Relaxed structures: amorphous Ti58Nb24Bi18 oxide

A learned potential made each cell by melting and quenching, and DFT then relaxed it at 0 K.

A cell of the glass, with its volume free (Bi6Nb8O67Ti19), relaxed in r2SCAN+rVV10:
100
Lattice="10.8578 0 0 0 10.8578 0 0 0 10.8578" pbc="T T T"
O 9.295 0.305 0.061
O 8.055 5.393 0.527
Bi 0.11 8.478 0.513
Ti 10.307 1.831 0.551
O 1.885 4.494 0.603
O 4.196 1.759 0.877
O 9.832 3.562 0.937
Ti 7.856 10.055 0.904
O 8.817 8.577 0.977
Nb 2.916 0.589 1.16
O 1.128 1.535 1.32
O 4.872 4.904 1.558
Bi 6.42 6.541 1.582
O 6.075 8.919 1.587
O 3.834 9.862 1.811
O 7.253 3.024 1.989
Ti 8.544 4.258 2.028
Bi 2.873 5.814 2.118
O 7.482 0.268 2.389
O 9.83 1.476 2.53
O 0.624 10.053 2.547
Bi 5.068 3.127 2.755
O 1.046 7.328 2.837
O 2.642 0.948 3.128
O 4.513 7.206 3.102
O 8.138 5.916 3.167
Nb 0.676 1.152 3.371
Nb 5.036 9.063 3.382
Nb 8.092 1.546 3.614
O 3.274 4.295 3.728
O 6.859 8.483 3.806
O 8.779 3.493 3.898
Nb 0.84 8.738 3.929
O 9.715 8.59 3.965
O 2.856 9.16 4.133
O 6.085 4.556 4.223
O 4.894 10.775 4.199
O 0.951 2.689 4.342
Ti 8.326 7.584 4.397
O 6.493 1.905 4.564
Ti 2.969 0.026 4.838
O 1.088 0.014 4.927
O 8.854 0.508 4.933
Ti 7.782 4.727 4.957
O 3.583 1.973 5.193
Ti 2.479 3.525 5.242
Bi 4.722 6.08 5.282
O 1.527 5.297 5.373
O 9.357 6.154 5.374
O 4.909 8.464 5.496
O 6.917 6.391 5.706
Ti 5.329 1.175 5.847
O 0.768 7.991 5.815
O 8.224 8.463 6.191
Nb 0.172 6.006 6.335
O 3.809 4.297 6.397
O 7.58 3.734 6.489
Ti 8.641 10.229 6.459
O 3.795 10.752 6.542
O 6.622 0.039 6.669
O 10.316 4.367 6.909
O 10.317 9.861 6.907
O 5.282 2.411 7.161
O 1.749 3.037 7.193
Ti 4.568 8.793 7.214
Ti 7.459 7.149 7.441
O 9.872 1.583 7.49
O 4.252 6.934 7.538
Ti 0.872 8.737 7.671
O 2.695 8.918 7.892
Ti 0.071 3.007 7.97
Ti 3.609 3.328 8.008
O 0.742 6.835 8.027
O 6.318 8.365 8.049
O 1.195 0.089 8.068
O 6.455 5.567 8.072
Nb 6.834 3.501 8.21
O 8.439 10.407 8.359
Ti 2.914 0.075 8.506
Ti 6.637 0.037 8.639
O 8.767 6.627 8.638
O 4.798 10.225 8.672
Ti 10.238 0.23 8.764
O 3.292 1.786 8.88
O 2.978 4.987 8.905
Ti 4.801 5.85 8.935
O 6.879 1.727 9.05
O 5.113 3.932 9.133
O 8.37 3.869 9.164
O 0.035 4.445 9.333
O 10.793 9.194 9.308
O 0.087 1.82 9.678
Ti 9.246 5.393 9.9
Nb 1.513 5.591 10.063
O 5.277 6.781 10.403
O 6.658 10.088 10.358
O 2.642 10.484 10.373
Bi 4.67 8.983 10.695
O 10.599 6.421 10.781
O 2.295 7.148 10.78

A cell of the glass, with its volume free (Bi6Nb8O67Ti19), relaxed in r2SCAN+rVV10:
100
Lattice="10.7904 0 0 0 10.7904 0 0 0 10.7904" pbc="T T T"
O 5.086 4.559 0
O 9.892 10.296 0.018
Ti 6.004 0.152 0.052
O 1.483 3.131 0.375
O 9.889 5.144 0.485
O 7.558 4.173 0.642
Nb 0.094 8.535 0.563
Ti 1.121 4.849 0.694
Ti 4.317 6.326 0.769
O 2.456 0.794 0.954
O 8.96 8.024 1.038
O 2.705 5.691 1.109
O 4.081 2.674 1.43
O 6.576 1.751 1.463
Ti 5.915 3.648 1.494
O 4.398 8.021 1.472
O 6.983 9.863 1.48
Bi 0.352 1.268 1.747
O 0.667 7.479 1.993
O 4.88 10.725 1.985
Nb 8.965 4.531 2.12
O 5.193 5.404 2.22
O 0.313 9.92 2.263
Ti 3.578 1.216 2.439
O 9.249 2.649 2.415
O 0.273 4.702 2.454
Nb 7.922 8.439 2.452
O 8.089 6.225 2.639
Nb 6.762 0.601 3.008
O 6.943 4.002 3.055
Nb 4.483 8.91 3.133
O 8.502 10.379 3.139
O 6.261 7.686 3.206
Ti 1.505 8.73 3.204
O 2.884 10.057 3.183
O 1.96 1.787 3.372
O 2.937 7.588 3.499
Ti 6.414 5.77 3.576
O 4.942 1.763 3.836
O 9.046 8.281 4.04
O 9.28 4.439 4.123
O 10.404 1.14 4.219
O 5.923 10.089 4.165
O 7.617 1.674 4.321
Ti 0.527 5.009 4.286
Ti 9.169 2.64 4.442
O 2.273 5.075 4.419
Nb 9.871 10.059 4.624
O 0.709 9.071 4.801
O 5.021 5.744 4.963
Ti 1.486 1.903 5.145
O 4.526 8.441 5.081
O 10.72 6.466 5.15
O 0.35 3.327 5.297
O 7.431 5.666 5.407
Ti 4.809 1.876 5.646
Bi 3.097 6.704 5.582
O 3.732 0.258 5.871
Bi 8.906 7.155 6.012
O 2.991 2.716 6.061
Ti 5.089 9.923 6.098
O 5.873 3.307 6.214
O 9.08 9.979 6.201
O 1.018 0.601 6.309
O 8.866 3.03 6.367
O 6.079 0.758 6.494
Ti 5.977 5.177 6.474
O 3.985 5.066 7.236
O 1.252 5.158 7.153
Ti 10.169 3.971 7.409
Ti 2.466 3.866 7.486
O 6.234 6.686 7.646
O 9.745 5.86 7.695
O 4.9 9.007 7.65
Bi 7.39 2.276 7.855
O 0.803 2.844 7.909
O 1.922 7.775 7.942
Ti 0.603 0.889 8.043
O 9.474 1.081 8.333
O 6.376 4.358 8.445
O 0.152 9.919 8.414
Ti 0.671 6.627 8.499
O 7.841 8.753 8.664
O 9.118 3.64 8.834
Bi 2.903 9.432 9.009
O 2.102 0.962 9.14
O 3.336 3.543 9.112
Ti 4.706 4.952 9.062
Nb 6.111 8.004 9.063
Nb 9.14 10.151 9.115
O 4.234 6.691 9.61
O 7.428 0.374 9.727
O 1.235 5.518 9.741
O 10.373 7.671 9.686
Bi 8.305 5.499 9.784
O 4.726 1.293 10.103
O 5.231 9.437 10.1
Ti 3.088 2.048 10.47
O 6.562 7.022 10.554
O 1.815 8.9 10.771

A cell of the glass, with its volume free (Bi6Nb8O67Ti19), relaxed in r2SCAN+rVV10:
100
Lattice="10.8666 0 0 0 10.8666 0 0 0 10.8666" pbc="T T T"
O 1.792 6.959 0.015
O 2.267 2.301 0.076
Ti 6.141 3.932 0.301
O 3.072 9.403 0.322
Nb 6.588 0.098 0.373
O 6.374 2.1 0.408
O 6.13 8.849 0.408
Nb 1.367 8.821 0.468
O 0.183 10.545 0.641
O 6.608 5.804 0.996
O 8.353 0.7 1.388
O 10.214 6.051 1.396
Ti 10.065 3.957 1.507
O 3.492 5.222 1.458
O 10.822 2.059 1.586
Ti 1.853 2.441 1.819
O 1.036 4.258 2.005
O 8.343 3.916 2.095
O 0.852 8.321 2.167
O 5.891 10.8 2.17
Nb 9.91 0.085 2.269
O 5.701 3.865 2.274
O 9.307 9.175 2.376
O 2.443 0.853 2.551
Nb 10.029 7.35 2.798
Bi 7.172 2.083 2.97
Ti 4.154 4.704 3.037
Ti 7.02 5.39 2.963
O 8.255 6.757 3.07
O 2.845 3.313 3.29
Bi 5.352 9.06 3.36
O 5.466 6.084 3.619
O 9.104 1.286 3.688
O 0.326 0.093 3.798
Ti 1.329 4.549 3.9
O 0.306 6.14 4.02
O 10.712 3.417 4.111
O 2.975 5.768 4.072
Ti 2.293 0.251 4.258
O 3.433 9.539 4.301
O 7.287 4.293 4.477
O 10.086 8.139 4.657
Ti 10.551 1.766 4.833
O 6.17 10.145 4.944
O 3.883 1.128 5.031
O 6.487 1.959 5.112
O 1.563 1.702 5.235
O 4.5 4.029 5.155
O 1.888 4.135 5.698
Ti 0.594 7.133 5.749
O 2.35 7.418 5.726
O 7.582 7.609 5.734
Nb 3.988 5.994 5.824
Ti 3.192 2.667 5.878
Ti 6.33 3.685 5.898
O 8.847 10.57 5.883
O 4.762 7.743 6.084
Nb 8.992 8.802 6.11
Nb 5.647 0.568 6.218
Ti 3.356 9.009 6.245
O 1.781 10.168 6.186
O 9.874 1.944 6.491
O 5.917 5.469 6.639
O 4.834 2.334 7.043
O 0.487 5.948 7.027
O 10.766 8.468 6.96
O 7.608 3.294 7.2
O 4.417 10.262 7.162
Ti 7.122 6.723 7.331
O 3.274 5.5 7.386
O 6.99 0.523 7.505
Ti 8.829 0.89 7.535
Ti 1.449 4.419 7.633
O 2.392 2.744 7.669
O 8.501 5.721 7.888
O 8.37 8.519 7.946
Ti 1.132 9.794 7.869
O 2.545 8.624 8.063
O 10.626 3.876 8.177
O 10.116 10.629 8.405
Nb 8.71 3.849 8.602
O 6.309 7.3 8.873
O 1.828 0.234 8.986
O 8.873 1.962 9.066
Bi 3.838 2.049 9.23
Bi 4.411 8.961 9.447
O 1.837 4.883 9.459
Ti 9.15 9.074 9.49
O 0.165 8.619 9.747
O 7.394 4.28 9.896
O 5.173 0.194 10.021
Bi 0.271 1.406 10.014
Bi 10.848 6.067 9.978
O 7.996 10.308 10.094
O 4.567 4.043 10.184
O 4.434 6.902 10.391
O 8.533 7.635 10.498
O 9.978 4.009 10.598
Ti 3.285 5.606 10.586
Ti 6.728 7.235 10.689

A cell of the glass, with its volume free (Bi6Nb8O69Ti20), relaxed in r2SCAN+rVV10:
103
Lattice="10.8845 0 0 0 10.8845 0 0 0 10.8845" pbc="T T T"
O 1.864 4.884 0.235
Ti 10.859 1.791 0.37
Ti 3.602 4.245 0.368
O 1.475 0.79 0.476
O 8.352 7.761 0.487
O 2.088 9.204 0.593
O 8.098 2.87 0.838
Ti 7.676 0.993 0.858
O 5.199 3.246 0.993
O 7.208 5.257 0.98
O 9.526 0.856 1.297
Nb 0.315 5.273 1.277
O 0.512 7.129 1.376
Ti 9.135 9.283 1.415
Bi 3.992 1.266 1.536
O 0.17 3.234 1.821
O 4.072 5.404 1.767
O 5.841 7.524 1.756
Ti 7.452 6.81 1.927
O 7.667 10.241 2.01
O 6.231 1.268 2.128
O 2.951 3.084 2.164
Nb 1.643 8.454 2.288
O 4.835 9.712 2.436
O 10.624 9.633 2.476
O 3.26 7.665 2.608
O 9.865 5.391 2.833
O 8.715 8.016 2.818
O 1.649 5.143 3.059
Ti 6.141 10.624 3.207
O 1.935 10.053 3.289
Ti 1.409 3.039 3.369
Bi 9.128 3.212 3.419
Ti 3.591 4.892 3.367
Nb 5.053 7.884 3.545
O 0.902 1.371 3.598
O 4.059 0.782 3.801
O 5.223 3.844 3.835
O 6.881 6.569 3.858
O 0.852 7.583 3.97
Ti 10.815 10.684 4.021
O 6.556 8.972 4.055
O 9.443 1.208 4.523
Nb 0.085 6.003 4.466
O 4.463 6.168 4.5
O 0.048 3.801 4.59
Ti 8.259 8.094 4.749
O 2.716 3.463 4.797
Ti 6.235 4.978 4.848
Ti 2.982 10.419 4.781
O 7.944 4.266 4.934
O 3.999 8.941 4.922
O 9.183 9.748 4.888
O 6.631 0.53 4.968
O 9.474 6.787 5.307
O 0.963 10.216 5.516
Bi 4.592 2.211 5.573
Nb 8.256 0.444 5.9
O 1.249 5.612 5.919
O 2.922 0.572 6.33
O 7.409 8.428 6.323
Ti 1.551 3.772 6.443
O 5.822 3.917 6.365
O 7.991 2.236 6.599
O 0.735 2.173 6.68
O 7.042 5.872 6.758
O 9.87 0.341 7.136
Ti 0.994 0.434 7.093
Nb 7.818 4.015 7.171
O 3.298 3.231 7.255
O 9.614 4.369 7.576
Bi 1.535 7.744 7.679
Ti 7.299 7.384 7.836
O 7.556 10.77 7.792
Bi 4.593 5.537 8.025
O 5.009 1.258 8.096
O 1.409 4.42 8.169
O 0.369 9.693 8.276
O 8.815 8.491 8.528
Ti 3.352 1.896 8.554
O 5.62 7.475 8.58
O 1.957 0.717 8.738
O 3.013 6.674 8.835
Nb 9.32 10.329 8.824
O 7.098 3.796 8.895
O 0.119 6.716 8.899
Ti 10.756 4.653 9.018
Ti 6.226 0.305 9.149
O 8.187 6.268 9.079
O 2.556 9.144 9.088
O 10.451 0.658 9.754
Ti 9.451 7.263 9.892
O 5.166 10.044 9.948
O 10.732 3.153 10.007
O 4.89 4.941 10.052
Ti 1.208 10.199 10.071
O 3.375 2.614 10.181
Bi 4.087 8.183 10.269
O 7.973 10.63 10.275
O 6.428 1.67 10.368
O 10.288 9.173 10.558
Nb 6.667 3.76 10.842
O 9.975 5.477 10.756

A cell of the glass, with its volume free (Bi6Nb8O67Ti19), relaxed in r2SCAN+rVV10:
100
Lattice="10.6197 0 0 0 10.6197 0 0 0 10.6197" pbc="T T T"
O 4.949 9.13 0.225
O 8.084 1.514 0.503
O 5.745 6.394 0.473
Ti 2.976 9.216 0.49
O 9.291 10.097 0.571
O 1.244 10.154 0.584
O 5.35 1.131 0.937
Ti 6.408 8.27 0.853
O 1.837 5.4 0.987
O 9.974 7.51 0.99
O 1.58 2.472 1.086
Nb 7.758 3.268 1.321
O 7.97 5.394 1.332
O 9.663 3.431 1.359
Bi 3.326 3.954 1.622
O 3.341 0.051 1.848
O 3.114 8.054 1.845
Ti 8.582 0.389 2.077
O 6.89 9.816 2.056
Ti 1.57 0.611 2.235
O 6.048 3.852 2.197
Ti 6.145 5.756 2.179
O 10.237 1.15 2.422
Ti 5.194 0.28 2.703
O 4.364 5.811 2.667
O 6.47 7.522 2.676
O 7.464 1.832 2.79
Ti 3.784 7.441 3.409
Bi 0.247 7.551 3.407
O 9.109 9.68 3.403
Bi 10.452 3.111 3.504
O 1.079 9.938 3.465
O 2.119 1.713 3.65
O 4.852 1.832 3.621
O 8.421 3.96 3.69
O 4.463 9.328 3.739
O 2.566 4.245 3.847
Ti 7.591 8.653 3.819
O 8.708 7.115 3.946
Ti 6.429 3.167 4.084
O 2.282 6.924 4.255
O 6.577 5.176 4.362
O 6.493 10.435 4.445
O 0.058 5.537 4.499
Ti 3.253 2.474 4.847
Ti 10.495 10.35 4.899
O 4.815 7.148 5.005
O 9.919 1.609 5.06
O 4.812 3.731 5.225
Ti 1.833 5.215 5.192
Nb 8.605 5.443 5.208
O 0.251 8.554 5.395
O 7.053 2.326 5.517
O 6.905 8.233 5.467
Ti 5.24 9.145 5.482
O 8.816 10.009 5.909
O 1.763 3.391 5.988
Nb 5.331 5.501 5.988
O 3.463 1.171 6.101
Nb 7.425 0.572 6.166
O 9.375 4.137 6.205
O 0.899 0.245 6.43
O 3.388 5.559 6.382
O 7.171 5.815 6.544
O 3.712 9.113 6.541
O 9.233 6.926 6.61
O 1.279 6.419 6.799
Bi 0.017 2.404 7.026
O 6.036 10.264 6.958
Ti 0.185 7.736 7.135
Ti 3.181 7.253 7.419
Nb 2.538 10.588 7.431
O 5.117 7.096 7.514
O 8.358 1.336 7.738
Bi 7.395 7.629 7.74
O 5.471 4.54 7.832
O 1.725 8.754 7.813
O 2.068 1.53 8.347
Bi 3.387 3.44 8.252
O 4.892 1.845 8.786
O 9.844 9.802 8.804
O 2.899 6.362 8.923
O 10.358 7.297 9.084
O 7.593 5.911 9.162
O 1.498 4.122 9.279
O 3.486 10.169 9.276
Nb 8.754 0.609 9.482
O 6.97 10.454 9.46
O 10.131 2.012 9.602
Ti 5.916 4.925 9.556
Nb 5.205 0.425 9.837
Ti 1.355 6.006 9.99
O 4.282 4.227 10.181
O 10.192 5.1 10.246
O 6.972 3.595 10.258
O 1.742 7.951 10.398
O 7.793 8.036 10.431
Nb 10.585 8.822 10.386
Ti 0.379 3.276 10.569
Ti 8.819 6.268 10.558

A cell of the glass, with its volume free (Bi6Nb8O67Ti19), relaxed in r2SCAN+rVV10:
100
Lattice="10.8195 0 0 0 10.8195 0 0 0 10.8195" pbc="T T T"
Ti 10.531 7.666 0.148
O 10.563 3.397 0.337
O 10.304 0.574 0.485
Nb 0.935 1.833 0.635
Ti 3.759 4.104 0.632
O 4.497 2.372 0.911
O 0.131 5.757 0.911
O 6.558 6.945 0.984
Ti 8.475 10.731 0.955
O 2.41 0.905 1.244
O 6.838 9.759 1.244
Ti 4.155 0.406 1.305
O 7.955 1.657 1.336
O 7.313 4.64 1.347
O 1.657 7.608 1.372
Nb 3.497 7.628 1.6
O 3.573 9.467 1.703
O 4.575 5.455 1.905
O 10.121 7.703 2.071
Bi 8.983 3.432 2.16
O 2.572 3.837 2.263
O 0.318 2.085 2.473
Nb 6.483 5.969 2.679
Ti 0.783 6.39 2.669
O 8.886 10.117 2.696
O 5.127 0.556 2.911
O 4.946 7.87 3.04
O 0.268 4.705 3.315
O 2.673 6.465 3.364
Bi 6.682 9.423 3.398
O 0.83 9.937 3.417
O 4.867 3.21 3.539
Ti 3.751 4.602 3.523
O 7.467 7.382 3.451
Ti 10.145 8.961 3.467
Ti 1.144 3.13 3.755
O 7.666 4.808 3.821
O 2.506 1.472 3.989
O 0.32 7.338 4.216
Ti 4.357 1.579 4.25
O 5.237 5.769 4.41
Ti 2.048 10.536 4.665
Ti 4.246 7.404 4.814
O 2.585 3.955 4.867
O 2.661 8.661 5.018
O 0.014 2.575 5.13
O 9.304 8.867 5.146
O 3.954 10.728 5.244
Ti 1.537 7.267 5.617
Bi 7.566 5.838 5.743
O 5.355 8.476 5.679
O 5.198 2.098 5.845
O 0.932 0.068 5.991
O 8.799 0.658 6.002
O 0.852 5.461 6.058
O 3.191 6.445 6.106
Ti 10.428 1.339 6.36
O 9.265 4.679 6.637
Ti 2.477 4.406 6.726
Ti 9.52 8.745 6.917
O 6.885 4.28 7.032
O 0.577 7.86 7.013
Nb 4.551 9.927 6.986
O 4.232 4.44 7.249
O 2.034 2.645 7.293
Ti 5.474 3.04 7.269
O 6.018 0.005 7.548
O 9.1 7.022 7.458
O 7.861 9.291 7.497
Nb 10.639 5.859 7.618
O 3.158 0.116 7.827
Nb 8.037 0.361 7.863
O 9.588 1.971 7.969
O 7.114 2.152 8.021
Ti 8.537 3.562 8.027
O 10.045 10.277 8.017
O 4.456 8.545 8.218
O 1.795 5.123 8.312
Ti 2.714 1.664 8.632
O 4.506 2.275 8.768
O 10.3 4.344 8.796
Bi 4.115 6.294 8.937
O 6.335 6.615 9.014
O 0.33 6.605 9.449
O 1.212 0.921 9.589
O 7.859 4.045 9.655
O 7.89 0.254 9.776
Ti 10.759 10.272 9.768
O 0.945 8.915 10.098
Bi 6.056 9.002 10.053
Nb 0.858 4.809 10.245
O 5.139 4.561 10.287
Bi 6.196 2.21 10.354
O 2.166 3.126 10.358
Nb 7.292 5.79 10.414
O 8.851 6.682 10.416
O 4.956 0.066 10.513
O 4.322 7.716 10.721
O 9.407 9.195 10.733
O 2.651 5.535 10.788
